Relaxed structures: Pnma Ni2Si(100) on P-6m2 TaN(10-11)

2 cells of Ni2Si(100) on 5 of TaN(10-11), with [010] along [10-1-2]; the film is strained by +4.7% and +3.8% in the plane and −3.6% along its normal. The learned potential PET-MAD placed the film on the substrate, for up to three pairs of terminations. DFT then relaxed up to 6 Å on each side of the interface, with the rest of the substrate held and the rest of the film rigid, and the same atoms of each slab alone.

The interface (35 N, 40 Ni, 20 Si and 35 Ta atoms), relaxed in r2SCAN+rVV10:
130
Lattice="0 7.6785 0 -7.3263 3.8392 0 0 0 38.4" pbc="T T F"
N -2.931 2.987 7.305
N -0.001 2.987 7.305
N -4.396 6.826 7.305
N -1.466 6.826 7.305
N -5.862 10.665 7.305
Ta -1.46 1.493 7.551
Ta -5.856 5.332 7.551
Ta -2.926 5.332 7.551
Ta -7.321 9.171 7.551
Ta -4.391 9.171 7.551
N 0.001 0.914 9.13
N -4.395 4.753 9.13
N -1.465 4.753 9.13
N -5.861 8.592 9.13
N -2.93 8.592 9.13
Ta -5.86 3.109 9.429
Ta -2.929 3.108 9.429
Ta -7.325 6.948 9.429
Ta -4.394 6.948 9.429
Ta -1.464 6.948 9.429
N -4.396 2.589 11.05
N -1.465 2.589 11.05
N -5.861 6.428 11.05
N -2.93 6.428 11.05
N 0 6.428 11.05
Ta -7.325 4.801 11.336
Ta -4.395 4.801 11.336
Ta -1.464 4.801 11.336
Ta -5.86 8.641 11.336
Ta -2.93 8.641 11.336
N -5.861 4.285 12.92
N -2.93 4.285 12.92
N 0 4.285 12.92
N -4.396 8.125 12.92
N -1.465 8.125 12.92
Ta -4.396 2.646 13.238
Ta -1.465 2.646 13.238
Ta -5.861 6.485 13.238
Ta -2.93 6.485 13.238
Ta 0 6.485 13.238
N -2.933 2.126 14.828
N 0 2.129 14.824
N -4.397 5.965 14.831
N -1.472 5.968 14.829
N -5.863 9.806 14.823
Ta -5.857 4.328 15.14
Ta -2.936 4.328 15.144
Ta -0.006 4.328 15.139
Ta -4.396 8.161 15.142
Ta -1.467 8.166 15.143
N -4.397 3.808 16.742
N -1.48 3.82 16.729
N -5.862 7.652 16.729
N -2.937 7.655 16.739
N -7.323 11.498 16.723
Ta -2.938 2.166 17.047
Ta -7.307 6.013 17.038
Ta -5.864 9.847 17.032
Ta -4.393 6.005 17.079
Ta -1.498 6.014 17.054
N -0.051 5.495 18.524
N -4.416 9.352 18.49
N -1.414 1.679 18.553
N -5.825 5.519 18.589
N -2.973 5.527 18.643
Ta 0 0.007 18.927
Ta -4.417 3.774 19.05
Ta -1.463 3.823 18.95
Ta -5.849 7.717 18.975
Ta -2.941 7.751 19.042
Ni -0.481 5.638 20.419
Ni -0.897 1.857 20.503
Ni -5.611 5.645 20.633
Si -3.074 5.651 20.762
Ni -5.427 9.582 20.98
Si -3.14 1.931 21.096
Si -6.849 7.577 21.409
Si -6.696 3.756 21.482
Ni -1.755 7.464 21.453
Ni -1.917 3.845 21.561
Ni -4.283 7.523 21.633
Ni -4.336 3.908 21.892
Ni -7.124 5.698 22.655
Ni -7.241 9.52 22.715
Ni -2.481 5.705 23.122
Ni -2.327 1.836 23.165
Si -4.812 5.739 23.19
Si -4.736 9.536 23.203
Si -1.111 3.784 23.73
Si -1.115 7.587 23.702
Ni -6.047 3.758 23.837
Ni -6.038 7.642 23.792
Ni -3.522 3.761 24.291
Ni -3.56 7.634 24.258
Ni -0.597 1.836 24.938
Ni -0.655 5.691 24.962
Ni -5.381 5.683 25.447
Ni -5.381 9.522 25.447
Si -2.993 1.857 25.561
Si -2.993 5.697 25.561
Si -6.658 3.776 26.03
Si -6.658 7.615 26.03
Ni -1.719 3.765 26.144
Ni -1.719 7.604 26.144
Ni -4.26 3.763 26.668
Ni -4.26 7.602 26.668
Ni -7.283 5.694 27.234
Ni -7.283 9.534 27.234
Ni -2.449 1.86 27.808
Ni -2.449 5.699 27.808
Si -4.822 5.689 27.857
Si -4.822 9.529 27.857
Ni -6.128 3.77 28.413
Si -1.172 3.778 28.397
Ni -6.128 7.609 28.413
Si -1.172 7.617 28.397
Ni -3.596 3.787 28.966
Ni -3.596 7.626 28.966
Ni -0.571 1.855 29.673
Ni -0.571 5.695 29.673
Ni -5.456 5.69 30.033
Ni -5.456 9.529 30.033
Si -3.116 1.855 30.424
Si -3.116 5.694 30.424
Si -6.747 3.773 30.627
Ni -1.807 3.772 30.636
Si -6.747 7.613 30.627
Ni -1.807 7.612 30.636
Ni -4.431 3.769 31.153
Ni -4.431 7.609 31.153

The strained slab of Pnma Ni2Si(100) alone (40 Ni and 20 Si atoms), relaxed in r2SCAN+rVV10:
60
Lattice="0 7.6785 0 -7.3263 3.8392 0 0 0 24" pbc="T T F"
Ni -0.804 1.86 6.623
Ni -0.804 5.699 6.622
Si -3.092 1.86 7.122
Ni -5.497 5.696 7.146
Si -3.092 5.699 7.122
Ni -5.497 9.534 7.146
Si -6.825 3.775 7.283
Si -6.826 7.614 7.283
Ni -1.835 3.781 7.759
Ni -1.835 7.62 7.759
Ni -4.277 3.776 8.089
Ni -4.275 7.615 8.089
Ni -7.279 5.689 8.81
Ni -7.279 9.528 8.81
Ni -2.505 1.861 9.347
Ni -2.505 5.701 9.347
Si -4.888 5.695 9.377
Si -4.888 9.534 9.377
Si -1.179 3.778 9.899
Si -1.179 7.618 9.899
Ni -6.146 3.77 9.995
Ni -6.145 7.609 9.995
Ni -3.62 3.783 10.502
Ni -3.62 7.622 10.502
Ni -0.672 1.859 11.117
Ni -0.672 5.698 11.117
Ni -5.425 5.689 11.638
Ni -5.425 9.528 11.638
Si -3.037 1.863 11.753
Si -3.037 5.703 11.753
Si -6.701 3.782 12.222
Si -6.701 7.621 12.222
Ni -1.763 3.771 12.335
Ni -1.763 7.61 12.335
Ni -4.304 3.769 12.86
Ni -4.304 7.608 12.86
Ni -0.001 1.861 13.426
Ni -0.001 5.701 13.426
Ni -2.492 1.866 14
Si -4.866 5.695 14.048
Ni -2.492 5.705 14
Si -4.866 9.535 14.048
Ni -6.172 3.776 14.604
Si -1.216 3.784 14.589
Ni -6.172 7.615 14.604
Si -1.216 7.623 14.589
Ni -3.64 3.793 15.158
Ni -3.64 7.632 15.158
Ni -0.615 1.862 15.865
Ni -0.615 5.701 15.865
Ni -5.5 5.696 16.225
Ni -5.5 9.536 16.225
Si -3.16 1.861 16.615
Si -3.16 5.7 16.615
Si -6.791 3.78 16.819
Ni -1.85 3.779 16.828
Si -6.791 7.619 16.819
Ni -1.85 7.618 16.828
Ni -4.474 3.775 17.344
Ni -4.474 7.615 17.344

The interface (35 N, 40 Ni, 20 Si and 35 Ta atoms), relaxed in r2SCAN+rVV10:
130
Lattice="0 7.6785 0 -7.3263 3.8392 0 0 0 38.4" pbc="T T F"
N -2.931 2.987 7.193
N -0.001 2.987 7.193
N -4.396 6.826 7.193
N -1.466 6.826 7.193
N -5.862 10.665 7.193
Ta -1.46 1.493 7.439
Ta -5.856 5.332 7.439
Ta -2.926 5.332 7.439
Ta -7.321 9.171 7.439
Ta -4.391 9.171 7.439
N 0.001 0.914 9.018
N -4.395 4.753 9.018
N -1.465 4.753 9.018
N -5.861 8.592 9.018
N -2.93 8.592 9.018
Ta -5.86 3.109 9.317
Ta -2.929 3.108 9.317
Ta -7.325 6.948 9.317
Ta -4.394 6.948 9.317
Ta -1.464 6.948 9.317
N -4.396 2.589 10.938
N -1.465 2.589 10.938
N -5.861 6.428 10.938
N -2.93 6.428 10.938
N 0 6.428 10.938
Ta -7.325 4.801 11.225
Ta -4.395 4.801 11.225
Ta -1.464 4.801 11.225
Ta -5.86 8.641 11.225
Ta -2.93 8.641 11.225
N -5.861 4.285 12.809
N -2.93 4.285 12.809
N 0 4.285 12.809
N -4.396 8.125 12.809
N -1.465 8.125 12.809
Ta -4.396 2.646 13.126
Ta -1.465 2.646 13.126
Ta -5.861 6.485 13.126
Ta -2.93 6.485 13.126
Ta 0 6.485 13.126
N -2.931 2.128 14.712
N 0 2.126 14.713
N -4.397 5.969 14.708
N -1.465 5.967 14.707
N -5.862 9.808 14.716
Ta -5.862 4.327 15.033
Ta -2.929 4.325 15.026
Ta 0 4.324 15.03
Ta -4.397 8.17 15.033
Ta -1.466 8.165 15.028
N -4.39 3.82 16.625
N -1.462 3.807 16.613
N -5.87 7.663 16.623
N -2.93 7.659 16.608
N -0.005 7.653 16.627
Ta -2.915 2.174 16.948
Ta -0.007 2.16 16.948
Ta -4.39 6.012 16.927
Ta -1.469 6.007 16.934
Ta -5.872 9.858 16.947
N -1.46 1.671 18.415
N -2.927 5.527 18.404
N -0.016 5.536 18.429
N -5.851 5.499 18.462
N -4.404 9.365 18.463
Ta -4.339 3.886 18.846
Ta -1.427 3.867 18.897
Ta -5.862 7.681 18.86
Ta -2.954 7.687 18.863
Ta -0.065 7.663 18.912
Ni -5.724 5.465 20.38
Ni -4.656 9.439 20.369
Ni -1.891 7.328 20.989
Ni -2.325 3.503 21.093
Si -4.498 7.349 21.339
Ni -6.966 7.42 21.28
Ni -6.823 11.083 21.447
Si -0.701 1.585 21.586
Si -4.566 3.67 21.55
Si -0.911 5.378 21.756
Ni -3.262 5.537 22.077
Ni -2.985 9.137 22.166
Ni -5.628 9.217 22.599
Ni -5.792 5.455 22.693
Ni -1.221 3.384 23.228
Ni -1.262 7.313 23.269
Ni -3.836 3.491 23.699
Ni -3.924 7.342 23.683
Si -6.228 3.468 23.859
Si -6.269 7.353 23.857
Si -2.57 5.415 24.233
Si -2.578 1.558 24.342
Ni -0.208 1.532 24.52
Ni -0.211 5.391 24.454
Ni -4.944 5.406 24.985
Ni -4.965 9.257 24.982
Ni -2.045 3.514 25.521
Ni -2.074 7.3 25.537
Ni -6.801 7.315 26.095
Ni -6.801 11.154 26.095
Si -4.414 3.49 26.21
Si -4.414 7.329 26.21
Si -0.752 1.569 26.679
Si -0.752 5.409 26.679
Ni -3.135 5.394 26.793
Ni -3.135 9.234 26.793
Ni -5.648 5.398 27.36
Ni -5.648 9.237 27.36
Ni -1.413 3.488 27.856
Ni -1.413 7.328 27.856
Si -6.266 3.483 28.53
Ni -3.893 3.483 28.478
Si -6.266 7.322 28.53
Ni -3.893 7.323 28.478
Si -2.612 1.567 29.04
Ni -0.226 1.565 29.01
Si -2.612 5.406 29.04
Ni -0.226 5.405 29.01
Ni -5.162 5.405 29.809
Ni -5.162 9.244 29.809
Ni -1.925 3.488 30.292
Ni -1.925 7.327 30.292
Ni -6.79 7.328 30.712
Ni -6.79 11.167 30.712
Si -4.35 3.485 30.841
Si -4.35 7.324 30.841
Si -0.85 1.568 31.177
Si -0.85 5.407 31.177
Ni -3.169 5.405 31.273
Ni -3.169 9.245 31.273

The strained slab of Pnma Ni2Si(100) alone (40 Ni and 20 Si atoms), relaxed in r2SCAN+rVV10:
60
Lattice="0 7.6785 0 -7.3263 3.8392 0 0 0 24" pbc="T T F"
Ni -5.351 5.419 6.615
Ni -5.345 9.258 6.614
Ni -1.95 3.502 7.053
Ni -1.95 7.339 7.053
Si -4.295 3.498 7.357
Si -4.295 7.338 7.357
Si -0.688 1.579 7.647
Si -0.693 5.418 7.655
Ni -6.706 7.341 7.673
Ni -6.706 11.177 7.673
Ni -3.132 5.419 8.094
Ni -3.127 9.258 8.095
Ni -5.627 5.419 8.865
Ni -5.625 9.258 8.864
Ni -1.277 3.482 9.301
Ni -1.277 7.33 9.301
Ni -3.925 3.499 9.723
Ni -3.925 7.338 9.723
Si -6.292 3.496 9.984
Si -6.292 7.336 9.984
Si -2.601 1.575 10.31
Si -2.601 5.414 10.308
Ni -0.237 1.569 10.596
Ni -0.239 5.409 10.593
Ni -4.939 5.418 11.126
Ni -4.94 9.258 11.126
Ni -2.088 3.491 11.604
Ni -2.088 7.328 11.604
Ni -6.807 7.325 12.206
Ni -6.807 11.164 12.206
Si -4.419 3.5 12.321
Si -4.419 7.339 12.321
Si -0.757 1.579 12.79
Si -0.757 5.418 12.79
Ni -3.14 5.404 12.904
Ni -3.14 9.244 12.904
Ni -5.653 5.408 13.471
Ni -5.653 9.247 13.471
Ni -1.418 3.498 13.967
Ni -1.418 7.337 13.967
Si -6.272 3.493 14.64
Ni -3.899 3.493 14.589
Si -6.272 7.332 14.64
Ni -3.899 7.333 14.589
Ni -0.231 1.575 15.12
Ni -0.231 5.414 15.12
Si -2.618 1.577 15.15
Si -2.618 5.416 15.15
Ni -5.167 5.415 15.92
Ni -5.167 9.254 15.92
Ni -1.93 3.498 16.403
Ni -1.93 7.337 16.403
Ni -6.796 7.338 16.823
Ni -6.796 11.177 16.823
Si -4.356 3.495 16.952
Si -4.356 7.334 16.952
Si -0.855 1.578 17.288
Si -0.855 5.417 17.288
Ni -3.175 5.415 17.384
Ni -3.175 9.255 17.384

The interface (35 N, 40 Ni, 20 Si and 35 Ta atoms), relaxed in r2SCAN+rVV10:
130
Lattice="0 7.6785 0 -7.3263 3.8392 0 0 0 38.4" pbc="T T F"
N -2.931 2.987 7.068
N -0.001 2.987 7.068
N -4.396 6.826 7.068
N -1.466 6.826 7.068
N -5.862 10.665 7.068
Ta -1.46 1.493 7.315
Ta -5.856 5.332 7.315
Ta -2.926 5.332 7.315
Ta -7.321 9.171 7.315
Ta -4.391 9.171 7.315
N 0.001 0.914 8.893
N -4.395 4.753 8.893
N -1.465 4.753 8.893
N -5.861 8.592 8.893
N -2.93 8.592 8.893
Ta -5.86 3.109 9.192
Ta -2.929 3.108 9.192
Ta -7.325 6.948 9.192
Ta -4.394 6.948 9.192
Ta -1.464 6.948 9.192
N -4.396 2.589 10.814
N -1.465 2.589 10.814
N -5.861 6.428 10.814
N -2.93 6.428 10.814
N 0 6.428 10.814
Ta -7.325 4.801 11.1
Ta -4.395 4.801 11.1
Ta -1.464 4.801 11.1
Ta -5.86 8.641 11.1
Ta -2.93 8.641 11.1
N -5.861 4.285 12.684
N -2.93 4.285 12.684
N 0 4.285 12.684
N -4.396 8.125 12.684
N -1.465 8.125 12.684
Ta -4.396 2.646 13.001
Ta -1.465 2.646 13.001
Ta -5.861 6.485 13.001
Ta -2.93 6.485 13.001
Ta 0 6.485 13.001
N -2.934 2.131 14.588
N -0.002 2.13 14.587
N -4.398 5.967 14.597
N -1.472 5.969 14.592
N -5.865 9.81 14.584
Ta -5.859 4.332 14.906
Ta -2.936 4.334 14.91
Ta -0.007 4.328 14.901
Ta -4.398 8.161 14.904
Ta -1.469 8.166 14.905
N -4.4 3.823 16.51
N -1.472 3.83 16.493
N -5.865 7.653 16.479
N -2.939 7.66 16.491
N -0.01 7.661 16.49
Ta -2.927 2.184 16.801
Ta -7.318 6.009 16.814
Ta -1.487 6.012 16.831
Ta -5.882 9.858 16.792
Ta -4.398 6.001 16.852
N -4.422 9.367 18.227
N -1.441 1.715 18.28
N -0.032 5.533 18.279
N -5.853 5.503 18.375
N -2.959 5.518 18.451
Ta -5.849 7.736 18.703
Ta -0.052 7.679 18.742
Ta -4.435 3.767 18.819
Ta -1.409 3.822 18.763
Ta -2.951 7.784 18.755
Ni -5.607 5.678 20.422
Si -3.12 5.703 20.46
Ni -5.565 9.582 20.647
Si -3.148 1.931 20.724
Si -6.982 7.626 20.982
Ni -1.723 7.588 21.042
Si -6.694 3.775 21.217
Ni -1.995 3.836 21.215
Ni -4.294 7.588 21.351
Ni -4.38 3.852 21.637
Ni -0.157 1.898 22.162
Ni -0.231 5.686 22.191
Ni -2.738 5.748 22.776
Si -5.11 5.76 22.771
Ni -2.615 1.871 22.872
Si -4.987 9.542 22.861
Si -1.368 7.622 23.326
Si -1.372 3.815 23.402
Ni -6.319 7.668 23.391
Ni -6.288 3.773 23.488
Ni -3.777 3.808 24.024
Ni -3.837 7.648 23.962
Ni -0.799 1.859 24.552
Ni -0.858 5.739 24.554
Ni -5.56 5.733 25.054
Ni -5.575 9.534 25.09
Si -3.209 1.872 25.232
Si -3.211 5.728 25.222
Si -6.856 3.81 25.689
Si -6.856 7.649 25.689
Ni -1.918 3.799 25.802
Ni -1.918 7.639 25.802
Ni -4.457 3.769 26.396
Ni -4.457 7.608 26.396
Ni -0.117 1.888 26.851
Ni -0.117 5.727 26.851
Ni -2.69 1.885 27.425
Ni -2.69 5.724 27.425
Si -5.069 5.707 27.603
Si -5.069 9.546 27.603
Si -1.407 3.804 28.028
Si -1.407 7.644 28.028
Ni -6.359 3.796 28.216
Ni -6.359 7.635 28.216
Ni -3.733 3.811 28.713
Ni -3.733 7.65 28.713
Ni -0.745 1.883 29.138
Ni -0.745 5.722 29.138
Ni -5.573 5.716 29.838
Ni -5.573 9.555 29.838
Si -3.178 1.88 30.264
Si -3.178 5.719 30.264
Ni -1.857 3.799 30.372
Ni -1.857 7.638 30.372
Si -6.785 3.799 30.542
Si -6.785 7.638 30.542
Ni -4.438 3.796 30.944
Ni -4.438 7.635 30.944
Ni -0.412 1.879 31.381
Ni -0.412 5.719 31.381

The strained slab of Pnma Ni2Si(100) alone (40 Ni and 20 Si atoms), relaxed in r2SCAN+rVV10:
60
Lattice="0 7.6785 0 -7.3263 3.8392 0 0 0 24" pbc="T T F"
Ni -5.63 5.75 6.661
Ni -5.631 9.588 6.662
Si -3.296 1.913 6.755
Si -3.295 5.752 6.755
Si -6.85 3.831 7.038
Si -6.851 7.67 7.037
Ni -1.952 3.83 7.182
Ni -1.951 7.67 7.182
Ni -4.402 3.831 7.581
Ni -4.401 7.67 7.581
Ni -0.332 1.912 8.042
Ni -0.334 5.751 8.041
Ni -2.708 1.908 8.916
Ni -2.709 5.748 8.917
Si -5.086 5.752 8.89
Si -5.085 9.591 8.891
Ni -6.363 3.833 9.411
Si -1.416 3.829 9.362
Ni -6.364 7.673 9.411
Si -1.415 7.668 9.362
Ni -3.869 3.826 10.019
Ni -3.87 7.666 10.019
Ni -0.802 1.91 10.505
Ni -0.801 5.749 10.505
Ni -5.61 5.741 11.112
Ni -5.61 9.58 11.112
Si -3.246 1.903 11.248
Si -3.246 5.743 11.248
Si -6.884 3.838 11.69
Si -6.884 7.677 11.69
Ni -1.945 3.827 11.803
Ni -1.945 7.666 11.803
Ni -4.484 3.796 12.398
Ni -4.484 7.635 12.398
Ni -0.144 1.915 12.852
Ni -0.144 5.754 12.852
Ni -2.717 1.912 13.427
Ni -2.717 5.751 13.427
Si -5.096 5.734 13.604
Si -5.096 9.573 13.604
Si -1.434 3.832 14.029
Si -1.434 7.671 14.029
Ni -6.387 3.823 14.218
Ni -6.387 7.662 14.218
Ni -3.761 3.838 14.714
Ni -3.761 7.678 14.714
Ni -0.772 1.91 15.139
Ni -0.772 5.75 15.139
Ni -5.601 5.743 15.839
Ni -5.601 9.582 15.839
Si -3.205 1.907 16.265
Si -3.205 5.747 16.265
Ni -1.885 3.826 16.373
Ni -1.885 7.665 16.373
Si -6.812 3.826 16.543
Si -6.812 7.665 16.543
Ni -4.466 3.823 16.945
Ni -4.466 7.662 16.945
Ni -0.44 1.907 17.382
Ni -0.44 5.746 17.382
